Relaxed point defects in CdAgGaTe3 (I-42d)

Each is one defect in a periodic cell, named by the atoms that it adds and removes. Nearby atoms may have rearranged, and its site needn't be the most stable one. Unless it was free, the lattice is the bulk crystal's, which may come from another functional.

Ga in place of one Cd atom (Ag16Cd15Ga17Te48, charge -1), relaxed in r2SCAN+rVV10:
96
Lattice="0 12.7714 0 12.7714 6.3857 0 3.1929 -3.1929 -18.5855" pbc="T T T"
Cd 6.39 0.009 -18.572
Cd 9.543 3.235 -18.556
Cd 3.213 9.563 -18.575
Te 4.868 1.705 -16.904
Te 11.232 1.697 -16.923
Te 7.874 4.689 -16.858
Te 14.299 4.699 -16.921
Te 4.872 8.084 -16.887
Te 11.241 8.077 -16.921
Te 7.91 11.071 -16.914
Te 14.3 11.073 -16.928
Ag 3.205 -0.001 -15.494
Ag 3.213 6.365 -15.512
Ag 9.576 6.382 -15.503
Ag 9.574 12.771 -15.491
Ga 12.768 3.194 -15.396
Ga 6.358 9.594 -15.37
Ga 12.77 9.578 -15.392
Ga 6.428 3.155 -15.333
Te 7.907 7.98 -13.951
Te 14.299 14.347 -13.969
Te 7.924 1.545 -13.884
Te 4.864 4.785 -13.939
Te 11.245 4.798 -13.943
Te 14.303 7.973 -13.948
Te 4.855 11.195 -13.91
Te 11.238 11.178 -13.943
Ga 6.384 6.388 -12.491
Ga 12.783 6.373 -12.483
Ga 12.766 12.782 -12.489
Ag 3.187 3.199 -12.416
Ag 9.585 3.196 -12.41
Ag 3.178 9.564 -12.426
Ag 9.576 9.574 -12.413
Ga 6.391 12.748 -12.424
Te 4.827 1.514 -10.955
Te 7.915 4.88 -10.971
Te 14.308 4.86 -10.956
Te 4.847 7.895 -10.97
Te 11.237 7.886 -10.976
Te 14.299 11.266 -10.975
Te 11.231 14.282 -10.958
Te 7.915 11.211 -10.92
Cd 3.188 -0.005 -9.283
Cd 6.351 3.211 -9.316
Cd 3.183 6.39 -9.301
Cd 9.576 6.386 -9.298
Cd 6.378 9.543 -9.26
Cd 12.776 9.568 -9.316
Cd 9.572 12.762 -9.296
Cd 12.759 15.964 -9.282
Te 8.027 14.429 -7.665
Te 1.678 1.664 -7.622
Te 4.69 4.737 -7.626
Te 11.064 4.717 -7.62
Te 1.682 8.048 -7.618
Te 8.096 8.043 -7.603
Te 4.696 11.105 -7.611
Te 11.117 11.117 -7.646
Ag 6.382 6.385 -6.191
Ag 12.769 6.373 -6.197
Ag 6.379 12.777 -6.179
Ag 12.777 12.766 -6.171
Ga 3.191 3.198 -6.098
Ga 3.19 9.575 -6.094
Ga 9.621 9.596 -6.109
Ga 9.53 15.945 -6.128
Te 1.582 11.096 -4.652
Te 8 11.104 -4.676
Te 11.13 14.431 -4.685
Te 4.788 1.671 -4.639
Te 1.607 4.731 -4.627
Te 7.976 4.727 -4.649
Te 4.79 8.048 -4.645
Te 11.193 8.045 -4.643
Ga 6.386 3.202 -3.188
Ga 6.403 9.6 -3.229
Ga 12.778 9.58 -3.189
Ga 12.74 15.93 -3.229
Ag 3.179 6.417 -3.065
Ag 9.578 6.389 -3.101
Ag 3.18 12.761 -3.112
Ag 9.567 12.771 -3.105
Te 1.515 1.666 -1.663
Te 4.88 4.736 -1.661
Te 1.499 8.111 -1.67
Te 7.873 8.05 -1.685
Te 4.921 11.136 -1.741
Te 11.262 11.107 -1.672
Te 7.904 14.456 -1.664
Te 11.28 17.502 -1.689
Cd 0.029 6.397 -0.029
Ga 3.248 9.611 -0.008
Cd 9.573 9.569 -0.011
Cd 6.383 12.769 -0.02
Cd 9.595 15.99 -0.003

Cd in place of one Ag atom (Ag35Cd37Ga36Te108, charge +1), relaxed in r2SCAN+rVV10:
216
Lattice="19.1571 0 0 0 19.1571 0 9.5786 9.5786 18.5855" pbc="T T T"
Cd 9.576 3.197 0
Cd 3.198 9.572 0
Cd 9.58 9.577 0
Cd 15.963 9.583 -0.001
Cd 9.584 15.959 -0.001
Te 4.727 1.513 1.668
Te 11.106 1.505 1.671
Te 17.499 1.513 1.653
Te 1.666 4.879 1.674
Te 8.046 4.881 1.673
Te 14.43 4.883 1.67
Te 4.723 7.884 1.676
Te 11.107 7.89 1.673
Te 17.495 7.896 1.671
Te 1.663 11.259 1.67
Te 8.05 11.264 1.672
Te 14.434 11.269 1.673
Te 4.728 14.273 1.669
Te 11.11 14.273 1.673
Te 17.491 14.276 1.674
Te 1.663 17.646 1.651
Te 14.433 17.645 1.672
Te 8.053 17.652 1.668
Ag 6.388 3.194 3.108
Ag 12.761 3.201 3.098
Ag 19.128 3.217 3.089
Ag 6.388 9.574 3.102
Ag 12.767 9.582 3.101
Ag 19.156 9.578 3.107
Ag 19.189 15.942 3.083
Ag 6.397 15.956 3.095
Ag 12.766 15.961 3.108
Ga 3.191 6.387 3.203
Ga 9.576 6.385 3.197
Ga 15.949 6.403 3.184
Ga 3.208 12.75 3.183
Ga 9.581 12.764 3.197
Ga 15.967 12.762 3.202
Ga 3.224 19.121 3.154
Ga 9.579 19.154 3.197
Ga 15.937 19.196 3.156
Te 17.491 4.808 4.645
Te 8.047 7.978 4.648
Te 14.427 7.986 4.647
Te 20.819 7.982 4.65
Te 20.822 14.344 4.641
Te 8.051 14.362 4.646
Te 14.438 14.37 4.646
Te 17.459 17.529 4.606
Te 4.735 17.56 4.645
Te 11.104 17.555 4.65
Te 8.051 20.752 4.646
Te 14.422 20.751 4.646
Te 20.86 20.785 4.608
Te 4.719 4.779 4.652
Te 11.105 4.787 4.652
Te 4.726 11.165 4.651
Te 11.108 11.171 4.652
Te 17.493 11.167 4.654
Ga 9.574 3.191 6.101
Ga 15.934 3.224 6.058
Ga 3.191 9.574 6.103
Ga 9.575 9.574 6.102
Ga 15.957 9.575 6.104
Ga 3.219 15.929 6.054
Ga 15.943 15.935 6.138
Ga 9.574 15.958 6.101
Ga 3.216 3.219 6.153
Ag 6.385 6.384 6.192
Ag 12.771 6.385 6.19
Ag 19.155 6.397 6.193
Ag 6.387 12.769 6.188
Ag 12.771 12.772 6.191
Ag 19.157 12.76 6.192
Ag 6.396 19.157 6.189
Ag 12.76 19.158 6.189
Cd 19.16 19.157 6.188
Te 8.05 4.7 7.623
Te 14.437 4.694 7.629
Te 20.812 4.712 7.633
Te 4.723 8.072 7.622
Te 11.107 8.069 7.623
Te 17.491 8.075 7.625
Te 8.049 11.085 7.623
Te 14.431 11.084 7.624
Te 20.822 11.082 7.625
Te 17.497 14.443 7.628
Te 4.719 14.46 7.624
Te 11.104 14.454 7.622
Te 8.052 17.47 7.622
Te 14.427 17.476 7.622
Te 4.729 20.83 7.628
Te 11.104 20.842 7.621
Te 20.856 17.434 7.657
Te 17.455 20.873 7.656
Cd 9.578 6.388 9.298
Cd 15.96 6.394 9.294
Cd 22.36 6.401 9.309
Cd 6.387 9.58 9.296
Cd 12.767 9.577 9.296
Cd 19.157 9.579 9.294
Cd 9.576 12.767 9.298
Cd 15.951 12.755 9.309
Cd 22.35 12.763 9.295
Cd 19.121 15.938 9.328
Cd 6.394 15.963 9.291
Cd 12.755 15.954 9.304
Cd 15.931 19.117 9.335
Cd 9.576 19.157 9.295
Cd 22.376 19.186 9.339
Cd 12.761 22.349 9.293
Cd 6.397 22.358 9.304
Cd 19.189 22.372 9.331
Te 7.894 7.92 10.964
Te 14.277 7.918 10.963
Te 20.662 7.921 10.966
Te 11.265 11.237 10.966
Te 17.653 11.235 10.967
Te 24.038 11.24 10.964
Te 7.892 14.304 10.964
Te 14.275 14.302 10.967
Te 20.671 14.302 10.965
Te 11.26 17.626 10.967
Te 17.649 17.622 10.983
Te 24.041 17.614 10.967
Te 7.895 20.688 10.965
Te 14.275 20.695 10.963
Te 20.665 20.685 10.983
Te 11.267 24.011 10.965
Te 17.641 24.012 10.964
Te 24.04 24.01 10.966
Ag 9.578 9.579 12.4
Ag 15.962 9.576 12.399
Ag 22.351 9.58 12.399
Ag 9.576 15.962 12.401
Ag 15.955 15.956 12.413
Ag 22.349 15.963 12.406
Ag 15.963 22.349 12.403
Ag 9.58 22.351 12.4
Ag 22.357 22.357 12.411
Ga 12.77 12.767 12.488
Ga 19.158 12.768 12.488
Ga 25.547 12.771 12.486
Ga 12.77 19.155 12.487
Ga 19.157 19.155 12.508
Ga 25.549 19.157 12.486
Ga 12.775 25.543 12.485
Ga 19.161 25.544 12.485
Ga 25.549 25.546 12.485
Te 11.179 7.916 13.935
Te 17.565 7.915 13.937
Te 23.953 7.918 13.936
Te 7.981 11.241 13.939
Te 14.366 11.238 13.939
Te 20.755 11.242 13.939
Te 11.179 14.301 13.938
Te 17.566 14.299 13.942
Te 23.953 14.301 13.94
Te 7.983 17.628 13.942
Te 14.363 17.628 13.943
Te 20.756 17.626 13.947
Te 11.179 20.687 13.939
Te 17.561 20.689 13.945
Te 23.953 20.684 13.939
Te 7.983 24.013 13.938
Te 14.367 24.012 13.941
Te 20.752 24.016 13.944
Ga 9.579 12.773 15.383
Ga 15.964 12.767 15.387
Ga 22.352 12.774 15.387
Ga 9.584 19.156 15.39
Ga 15.965 19.153 15.392
Ga 22.357 19.158 15.393
Ga 9.586 25.541 15.382
Ga 15.97 25.539 15.385
Ga 22.358 25.547 15.387
Ag 12.772 9.576 15.483
Ag 19.159 9.58 15.484
Ag 25.544 9.581 15.484
Ag 12.771 15.961 15.487
Ag 19.158 15.963 15.488
Ag 25.544 15.966 15.485
Ag 12.774 22.348 15.485
Ag 19.16 22.351 15.487
Ag 25.546 22.351 15.483
Te 11.087 11.247 16.907
Te 17.471 11.244 16.913
Te 23.855 11.243 16.912
Te 14.462 14.297 16.913
Te 20.845 14.296 16.914
Te 27.235 14.3 16.912
Te 11.086 17.626 16.915
Te 17.471 17.628 16.914
Te 23.858 17.629 16.915
Te 14.459 20.68 16.914
Te 20.846 20.682 16.913
Te 27.232 20.683 16.913
Te 11.083 24.01 16.91
Te 17.472 24.015 16.913
Te 23.856 24.013 16.912
Te 14.463 27.067 16.91
Te 20.846 27.068 16.912
Te 27.23 27.064 16.906
Cd 9.577 9.579 18.556
Cd 15.97 9.572 18.576
Cd 22.342 9.583 18.578
Cd 12.769 12.776 18.579
Cd 25.533 12.788 18.572
Cd 15.964 15.964 18.583
Cd 22.343 15.968 18.58
Cd 28.732 15.967 18.583
Cd 9.58 22.345 18.582
Cd 15.97 22.343 18.578
Cd 22.348 22.348 18.582
Cd 12.785 25.525 18.57
Cd 25.546 25.538 18.579

Ag in place of one Cd atom (Ag37Cd35Ga36Te108, charge -1), relaxed in r2SCAN+rVV10:
216
Lattice="19.1571 0 0 0 19.1571 0 9.5786 9.5786 18.5855" pbc="T T T"
Cd 19.154 0 -0.001
Cd 3.195 3.194 -0.001
Cd 9.577 3.21 0
Cd 15.96 3.199 0.005
Cd 12.734 6.423 0.039
Cd 19.153 6.39 0
Cd 3.213 9.583 0.001
Cd 15.943 9.578 0.003
Cd 6.417 12.744 0.034
Cd -0.001 12.769 0
Cd 9.58 15.95 -0.001
Cd 3.197 15.961 0.004
Cd 15.959 15.959 -0.001
Te 11.07 7.935 1.64
Te 8.086 11.231 1.637
Te 4.723 1.507 1.674
Te 11.106 1.507 1.668
Te 17.491 1.505 1.671
Te 1.664 4.883 1.669
Te 8.051 4.895 1.668
Te 14.435 4.883 1.665
Te 4.736 7.889 1.672
Te 17.489 7.893 1.675
Te 1.665 11.265 1.673
Te 14.413 11.263 1.673
Te 4.721 14.276 1.666
Te 11.108 14.267 1.669
Te 17.489 14.272 1.672
Te 14.431 17.649 1.672
Te 1.662 17.653 1.67
Te 8.048 17.65 1.668
Ag 6.395 3.205 3.093
Ag 12.771 3.196 3.101
Ag 19.154 3.195 3.101
Ag 6.41 9.599 3.083
Ag 12.747 9.554 3.097
Ag 19.155 9.58 3.107
Ag 6.382 15.964 3.104
Ag 12.761 15.956 3.1
Ag 19.155 15.961 3.103
Ga 3.203 6.392 3.188
Ga 9.627 6.408 3.159
Ga 15.956 6.383 3.198
Ga 9.538 12.748 3.161
Ga 3.202 12.767 3.197
Ga 15.948 12.757 3.184
Ga 3.193 19.157 3.197
Ga 9.578 19.155 3.195
Ga 15.961 19.152 3.196
Te 4.724 4.788 4.646
Te 11.105 4.783 4.65
Te 8.057 7.973 4.63
Te 14.432 7.985 4.645
Te 20.825 7.981 4.646
Te 4.725 11.164 4.646
Te 11.1 11.182 4.638
Te 17.485 11.173 4.649
Te 8.05 14.37 4.645
Te 14.433 14.364 4.643
Te 20.821 14.364 4.645
Te 17.49 17.554 4.649
Te 8.05 20.756 4.643
Te 14.434 20.751 4.644
Te 20.82 20.756 4.645
Te 17.491 4.786 4.651
Te 4.719 17.559 4.65
Te 11.104 17.556 4.65
Ga 3.195 3.194 6.098
Ga 9.583 3.191 6.098
Ga 15.959 3.19 6.1
Ga 3.194 9.579 6.098
Ga 9.576 9.576 6.079
Ga 15.958 9.572 6.1
Ga 3.189 15.96 6.1
Ga 9.567 15.959 6.099
Ga 15.956 15.957 6.1
Ag 6.396 6.391 6.177
Ag 12.769 6.386 6.187
Ag 19.158 6.389 6.187
Ag 6.385 12.771 6.185
Ag 12.762 12.767 6.178
Ag 19.155 12.77 6.188
Ag 6.389 19.159 6.186
Ag 12.77 19.156 6.188
Ag 19.156 19.158 6.187
Te 8.051 4.699 7.62
Te 14.434 4.7 7.624
Te 20.822 4.701 7.622
Te 4.725 8.07 7.616
Te 11.105 8.076 7.618
Te 17.493 8.072 7.625
Te 8.051 11.082 7.618
Te 14.432 11.087 7.619
Te 20.822 11.086 7.623
Te 4.721 14.457 7.622
Te 11.105 14.457 7.619
Te 17.491 14.456 7.623
Te 8.049 17.475 7.626
Te 14.434 17.47 7.624
Te 20.821 17.472 7.623
Te 4.723 20.844 7.621
Te 11.108 20.84 7.625
Te 17.491 20.843 7.622
Cd 9.58 6.387 9.29
Cd 15.967 6.383 9.297
Cd 22.352 6.391 9.29
Cd 6.385 9.582 9.288
Cd 12.769 9.578 9.289
Cd 19.157 9.58 9.29
Cd 9.573 12.771 9.29
Cd 15.959 12.768 9.292
Cd 22.345 12.775 9.295
Cd 6.381 15.97 9.293
Cd 12.764 15.962 9.291
Cd 19.153 15.966 9.294
Cd 9.577 19.157 9.294
Cd 15.963 19.154 9.298
Cd 22.347 19.161 9.296
Cd 12.773 22.345 9.294
Cd 19.158 22.35 9.293
Cd 6.39 22.352 9.29
Te 7.893 7.92 10.962
Te 14.278 7.918 10.962
Te 20.664 7.921 10.959
Te 11.265 11.241 10.963
Te 17.652 11.238 10.96
Te 24.036 11.241 10.963
Te 7.89 14.306 10.961
Te 14.278 14.305 10.962
Te 20.663 14.307 10.964
Te 11.262 17.624 10.96
Te 17.654 17.628 10.966
Te 24.034 17.627 10.965
Te 7.895 20.69 10.959
Te 14.279 20.69 10.966
Te 20.66 20.688 10.965
Te 11.266 24.009 10.963
Te 17.653 24.008 10.966
Te 24.038 24.012 10.96
Ag 9.578 9.579 12.402
Ag 15.966 9.578 12.399
Ag 22.347 9.581 12.4
Ag 9.574 15.968 12.4
Ag 15.964 15.967 12.401
Ag 22.34 15.974 12.407
Ag 9.579 22.347 12.4
Ag 15.974 22.339 12.409
Ag 22.351 22.349 12.399
Ga 12.775 12.773 12.484
Ga 19.156 12.775 12.484
Ga 25.54 12.777 12.486
Ga 12.775 19.15 12.484
Ga 19.158 19.158 12.503
Ga 25.542 19.165 12.485
Ga 12.779 25.537 12.486
Ga 19.166 25.541 12.485
Ga 25.547 25.543 12.484
Te 11.183 7.913 13.938
Te 17.565 7.911 13.937
Te 23.952 7.917 13.936
Te 7.979 11.246 13.941
Te 14.368 11.242 13.939
Te 20.755 11.249 13.941
Te 11.177 14.302 13.937
Te 17.569 14.302 13.938
Te 23.946 14.304 13.939
Te 7.978 17.63 13.942
Te 14.363 17.631 13.936
Te 11.18 20.684 13.938
Te 23.951 20.683 13.938
Te 7.983 24.014 13.941
Te 14.371 24.009 13.941
Te 20.751 24.012 13.941
Te 20.757 17.634 13.952
Te 17.558 20.679 13.954
Ga 9.578 12.777 15.39
Ga 15.967 12.778 15.386
Ga 22.341 12.79 15.402
Ga 15.987 19.112 15.42
Ga 9.581 19.158 15.391
Ga 22.327 19.197 15.425
Ga 9.585 25.54 15.39
Ga 15.98 25.528 15.397
Ga 22.356 25.537 15.387
Ag 12.776 9.578 15.488
Ag 19.159 9.58 15.482
Ag 25.543 9.581 15.488
Ag 12.775 15.966 15.484
Ag 19.134 15.984 15.499
Ag 25.531 15.974 15.492
Ag 12.781 22.34 15.49
Ag 19.187 22.328 15.498
Ag 25.54 22.35 15.484
Te 11.081 11.244 16.913
Te 17.47 11.246 16.911
Te 23.854 11.248 16.913
Te 14.457 14.292 16.917
Te 20.843 14.317 16.918
Te 27.227 14.302 16.914
Te 11.089 17.631 16.917
Te 23.842 17.628 16.916
Te 17.501 17.658 16.943
Te 20.802 20.642 16.948
Te 14.474 20.684 16.913
Te 27.227 20.681 16.918
Te 11.088 24.012 16.913
Te 17.475 23.999 16.912
Te 23.853 24.014 16.919
Te 14.465 27.063 16.914
Te 20.847 27.067 16.91
Te 27.232 27.066 16.914
Cd 15.988 15.991 18.548
Cd 22.311 22.316 18.547
Cd 15.964 9.581 18.582
Cd 22.348 9.578 18.582
Ag 19.143 19.151 18.58

One Ag vacancy (Ag35Cd36Ga36Te108, charge -1), relaxed in r2SCAN+rVV10:
215
Lattice="19.1571 0 0 0 19.1571 0 9.5786 9.5786 18.5855" pbc="T T T"
Cd 6.365 0.011 0.014
Cd 3.191 3.19 0.015
Cd 9.582 3.189 0
Cd 15.983 3.173 0.023
Cd 0.013 6.364 0.015
Cd 6.382 6.387 0.001
Cd 12.778 6.383 0.001
Cd 3.187 9.584 0.002
Cd 9.579 9.579 0.004
Cd 15.97 9.574 0.002
Cd 6.378 12.776 0.002
Cd 12.774 12.772 0.001
Cd 19.142 12.797 0.018
Cd 3.174 15.988 0.023
Cd 9.579 15.97 -0.001
Cd 15.97 15.967 0.017
Cd 12.791 19.149 0.015
Cd 19.154 19.16 0.036
Te 4.7 1.502 1.697
Te 11.108 1.499 1.673
Te 17.5 1.507 1.711
Te 1.645 4.844 1.709
Te 8.05 4.879 1.673
Te 14.438 4.878 1.672
Te 4.711 7.886 1.672
Te 11.109 7.888 1.675
Te 17.496 7.883 1.672
Te 1.66 11.274 1.673
Te 8.045 11.267 1.675
Te 14.444 11.27 1.673
Te 4.715 14.278 1.671
Te 11.106 14.276 1.673
Te 17.507 14.309 1.714
Te 1.651 17.649 1.709
Te 8.046 17.654 1.672
Te 14.457 17.655 1.696
Ag 6.38 3.191 3.106
Ag 12.773 3.186 3.108
Ag 6.374 9.578 3.106
Ag 12.778 9.576 3.104
Ag 19.156 9.578 3.105
Ag 6.376 15.968 3.108
Ag 12.774 15.966 3.103
Ag 19.241 3.094 3.216
Ga 3.188 6.368 3.2
Ga 9.579 6.38 3.203
Ga 15.98 6.364 3.208
Ga 3.177 12.789 3.209
Ga 9.577 12.77 3.203
Ga 15.966 12.781 3.206
Ag 19.066 16.065 3.217
Ga 9.577 19.152 3.205
Ga 16.005 19.122 3.263
Ga 3.147 19.19 3.26
Te 17.498 4.76 4.645
Te 8.043 7.98 4.646
Te 14.439 7.975 4.644
Te 20.816 7.975 4.647
Te 4.714 11.176 4.648
Te 11.11 11.169 4.648
Te 8.044 14.367 4.646
Te 14.441 14.376 4.649
Te 20.814 14.394 4.641
Te 4.716 17.552 4.647
Te 8.043 20.75 4.65
Te 14.436 20.761 4.646
Te 4.713 4.777 4.652
Te 11.108 4.783 4.651
Te 17.495 11.174 4.651
Te 11.11 17.557 4.653
Te 17.561 17.702 4.83
Te 20.749 20.611 4.827
Ga 3.153 3.157 6.063
Ga 9.573 3.186 6.101
Ga 3.185 9.576 6.097
Ga 9.573 9.575 6.099
Ga 15.963 9.574 6.097
Ga 9.573 15.963 6.1
Ga 15.998 15.998 6.062
Ga 22.313 16.006 6.14
Ga 15.998 22.303 6.142
Ag 6.378 6.382 6.189
Ag 12.778 6.379 6.192
Ag 19.154 6.367 6.187
Ag 6.376 12.776 6.193
Ag 12.774 12.775 6.187
Ag 19.157 12.791 6.185
Ag 6.369 19.158 6.192
Ag 12.784 19.157 6.192
Te 20.686 17.586 7.426
Te 17.629 20.722 7.422
Te 8.045 4.697 7.623
Te 14.446 4.688 7.62
Te 20.816 4.681 7.624
Te 4.717 8.071 7.621
Te 11.109 8.07 7.619
Te 17.495 8.067 7.616
Te 8.046 11.085 7.621
Te 14.437 11.085 7.621
Te 20.817 11.09 7.617
Te 4.711 14.47 7.62
Te 11.108 14.46 7.621
Te 17.496 14.477 7.623
Te 8.045 17.471 7.621
Te 14.448 17.47 7.622
Te 4.707 20.844 7.622
Te 11.11 20.844 7.621
Cd 19.23 16.033 9.21
Cd 22.266 19.089 9.195
Cd 16.047 19.223 9.193
Cd 19.081 22.278 9.208
Cd 9.579 6.38 9.293
Cd 15.966 6.376 9.293
Cd 22.338 6.366 9.281
Cd 6.379 9.578 9.289
Cd 12.774 9.58 9.289
Cd 19.157 9.578 9.286
Cd 9.578 12.776 9.292
Cd 15.977 12.788 9.28
Cd 22.348 12.78 9.292
Cd 6.371 15.972 9.294
Cd 12.784 15.976 9.281
Cd 9.578 19.158 9.293
Cd 6.367 22.341 9.283
Cd 12.782 22.347 9.292
Te 20.653 14.324 10.937
Te 17.656 17.628 10.924
Te 24.004 17.645 10.934
Te 14.308 20.671 10.927
Te 20.659 20.686 10.925
Te 17.663 23.988 10.937
Te 7.892 7.917 10.961
Te 14.28 7.917 10.962
Te 20.667 7.915 10.959
Te 11.268 11.243 10.964
Te 17.651 11.242 10.961
Te 24.038 11.244 10.965
Te 7.889 14.308 10.961
Te 14.279 14.303 10.962
Te 11.268 17.625 10.964
Te 7.89 20.694 10.962
Te 11.271 24.009 10.964
Te 24.038 24.013 10.969
Ag 9.578 9.579 12.394
Ag 15.967 9.578 12.398
Ag 22.349 9.58 12.397
Ag 9.577 15.967 12.398
Ag 15.979 15.979 12.373
Ag 22.348 15.965 12.388
Ga 19.158 19.157 12.446
Ag 9.58 22.35 12.399
Ag 15.964 22.346 12.385
Ag 22.334 22.333 12.375
Ga 12.779 12.775 12.484
Ga 19.163 12.785 12.467
Ga 25.548 12.774 12.485
Ga 12.792 19.16 12.464
Ga 25.526 19.159 12.463
Ga 12.776 25.544 12.485
Ga 19.161 25.524 12.465
Ga 25.547 25.542 12.485
Te 11.178 7.917 13.935
Te 17.57 7.903 13.928
Te 23.949 7.916 13.937
Te 7.987 11.243 13.939
Te 14.372 11.244 13.94
Te 20.753 11.252 13.932
Te 11.179 14.302 13.936
Te 17.563 14.309 13.927
Te 23.95 14.306 13.932
Te 7.972 17.635 13.929
Te 14.379 17.628 13.93
Te 20.748 17.631 13.925
Te 11.189 20.684 13.929
Te 17.57 20.685 13.924
Te 23.944 20.691 13.93
Te 7.986 24.015 13.942
Te 14.372 24.009 13.932
Te 20.757 24.004 13.932
Ga 9.589 12.77 15.393
Ga 15.972 12.78 15.384
Ga 22.359 12.773 15.386
Ga 9.583 19.158 15.381
Ga 15.976 19.161 15.377
Ga 22.347 19.154 15.374
Ga 9.581 25.548 15.393
Ga 15.965 25.543 15.384
Ga 22.353 25.537 15.382
Ag 12.773 9.581 15.485
Ag 19.16 9.578 15.478
Ag 25.547 9.577 15.485
Ag 12.779 15.972 15.477
Ag 19.161 15.968 15.477
Ag 25.548 15.963 15.484
Ag 19.157 22.346 15.48
Ag 25.543 22.347 15.481
Ag 12.772 22.353 15.484
Te 11.083 11.236 16.921
Te 17.465 11.238 16.912
Te 23.86 11.243 16.915
Te 14.457 14.298 16.915
Te 20.848 14.3 16.91
Te 27.233 14.294 16.917
Te 11.082 17.622 16.914
Te 17.471 17.628 16.912
Te 23.855 17.63 16.907
Te 14.464 20.681 16.909
Te 20.849 20.683 16.912
Te 27.239 20.69 16.916
Te 11.087 24.017 16.916
Te 17.471 24.013 16.91
Te 23.862 24.016 16.916
Te 14.459 27.068 16.915
Te 20.856 27.074 16.913
Te 27.236 27.076 16.921
